Relaxed structures: Fm-3m LaN(100) on F-43m AlP(110)

3 cells of LaN(100) on 2 of AlP(110), with [011] along [1-10]; the film is strained by +3.3% and −2.6% in the plane and +0.0% along its normal. The learned potential PET-MAD placed the film on the substrate, for up to three pairs of terminations. DFT then relaxed up to 6 Å on each side of the interface, with the rest of the substrate held and the rest of the film rigid, and the same atoms of each slab alone.

The interface (20 Al, 27 La, 27 N and 20 P atoms), relaxed in r2SCAN+rVV10:
94
Lattice="3.8633 0 0 0 10.9272 0 0 0 53.76" pbc="T T F"
P 3.858 1.223 6.504
P 3.858 6.686 6.504
Al 1.927 2.326 7.112
Al 1.927 7.79 7.112
Al 3.863 0.003 8.527
Al 3.863 5.467 8.527
P 1.93 4.099 8.621
P 1.93 9.562 8.621
P 0 1.342 10.52
P 0 6.806 10.52
Al 1.933 2.717 10.559
Al 1.933 8.181 10.559
Al 0 0 12.466
P 1.932 4.098 12.466
Al 0 5.464 12.466
P 1.932 9.561 12.466
P 0 1.366 14.398
Al 1.932 2.732 14.398
P 0 6.83 14.398
Al 1.932 8.195 14.398
Al 0 0 16.33
P 1.932 4.098 16.33
Al 0 5.464 16.33
P 1.932 9.561 16.33
P 0 1.366 18.261
Al 1.932 2.732 18.261
P 0 6.83 18.261
Al 1.932 8.195 18.261
P 1.929 4.193 20.106
P 1.929 9.522 20.186
Al 3.86 10.885 20.188
Al 3.861 5.553 20.299
Al 1.926 2.685 21.869
P 3.858 1.373 22.079
Al 1.926 8.241 22.17
P 3.857 6.852 22.401
P 1.923 4.049 23.715
P 1.922 9.723 23.967
Al 3.853 0.253 24.188
Al 3.853 5.126 24.262
N 3.851 1.183 25.919
La 1.915 7.006 26.104
La 1.915 2.79 26.215
N 3.852 5.357 26.17
La 1.92 10.258 26.685
N 3.856 8.695 26.863
La 3.843 4.912 28.731
N 1.929 3.108 28.754
N 1.921 6.695 29.035
La 3.848 8.372 29.141
La 3.848 1.239 29.166
N 1.923 10.587 29.2
N 3.849 1.237 31.693
La 1.917 3.058 31.693
N 3.849 4.88 31.693
La 1.917 6.701 31.693
N 3.849 8.522 31.693
La 1.917 10.343 31.693
La 3.849 1.237 34.338
N 1.917 3.058 34.338
La 3.849 4.88 34.338
N 1.917 6.701 34.338
La 3.849 8.522 34.338
N 1.917 10.343 34.338
N 3.849 1.237 36.982
La 1.917 3.058 36.982
N 3.849 4.88 36.982
La 1.917 6.701 36.982
N 3.849 8.522 36.982
La 1.917 10.343 36.982
La 3.849 1.237 39.627
N 1.917 3.058 39.627
La 3.849 4.88 39.627
N 1.917 6.701 39.627
La 3.849 8.522 39.627
N 1.917 10.343 39.627
N 3.849 1.237 42.271
La 1.917 3.058 42.271
N 3.849 4.88 42.271
La 1.917 6.701 42.271
N 3.849 8.522 42.271
La 1.917 10.343 42.271
La 3.85 1.238 44.858
N 1.912 3.062 44.939
La 3.85 4.88 44.858
N 1.912 6.704 44.939
La 3.85 8.522 44.858
N 1.912 10.347 44.939
N 3.839 1.225 47.284
N 3.839 4.867 47.284
N 3.839 8.509 47.284
La 1.917 3.06 47.374
La 1.917 6.702 47.374
La 1.917 10.345 47.374

The strained slab of Fm-3m LaN(100) alone (27 La and 27 N atoms), relaxed in r2SCAN+rVV10:
54
Lattice="3.8633 0 0 0 10.9272 0 0 0 34.56" pbc="T T F"
La 1.982 3.114 6.774
La 1.982 6.756 6.774
La 1.982 10.398 6.774
N 3.652 1.29 6.926
N 3.652 4.933 6.926
N 3.652 8.575 6.926
N 1.926 3.115 9.239
N 1.926 6.757 9.239
N 1.926 10.399 9.239
La 3.859 1.292 9.325
La 3.859 4.934 9.325
La 3.859 8.576 9.325
N 3.841 1.292 11.992
La 1.909 3.113 11.992
N 3.841 4.934 11.992
La 1.909 6.756 11.992
N 3.841 8.577 11.992
La 1.909 10.398 11.992
La 3.841 1.292 14.636
N 1.909 3.113 14.636
La 3.841 4.934 14.636
N 1.909 6.756 14.636
La 3.841 8.577 14.636
N 1.909 10.398 14.636
N 3.841 1.292 17.281
La 1.909 3.113 17.281
N 3.841 4.934 17.281
La 1.909 6.756 17.281
N 3.841 8.577 17.281
La 1.909 10.398 17.281
La 3.841 1.292 19.926
N 1.909 3.113 19.926
La 3.841 4.934 19.926
N 1.909 6.756 19.926
La 3.841 8.577 19.926
N 1.909 10.398 19.926
N 3.841 1.292 22.57
La 1.909 3.113 22.57
N 3.841 4.934 22.57
La 1.909 6.756 22.57
N 3.841 8.577 22.57
La 1.909 10.398 22.57
La 3.842 1.293 25.157
N 1.904 3.117 25.238
La 3.842 4.935 25.157
N 1.904 6.759 25.238
La 3.842 8.577 25.157
N 1.904 10.402 25.238
N 3.831 1.28 27.583
N 3.831 4.922 27.583
N 3.831 8.564 27.583
La 1.91 3.115 27.673
La 1.91 6.757 27.673
La 1.91 10.399 27.673
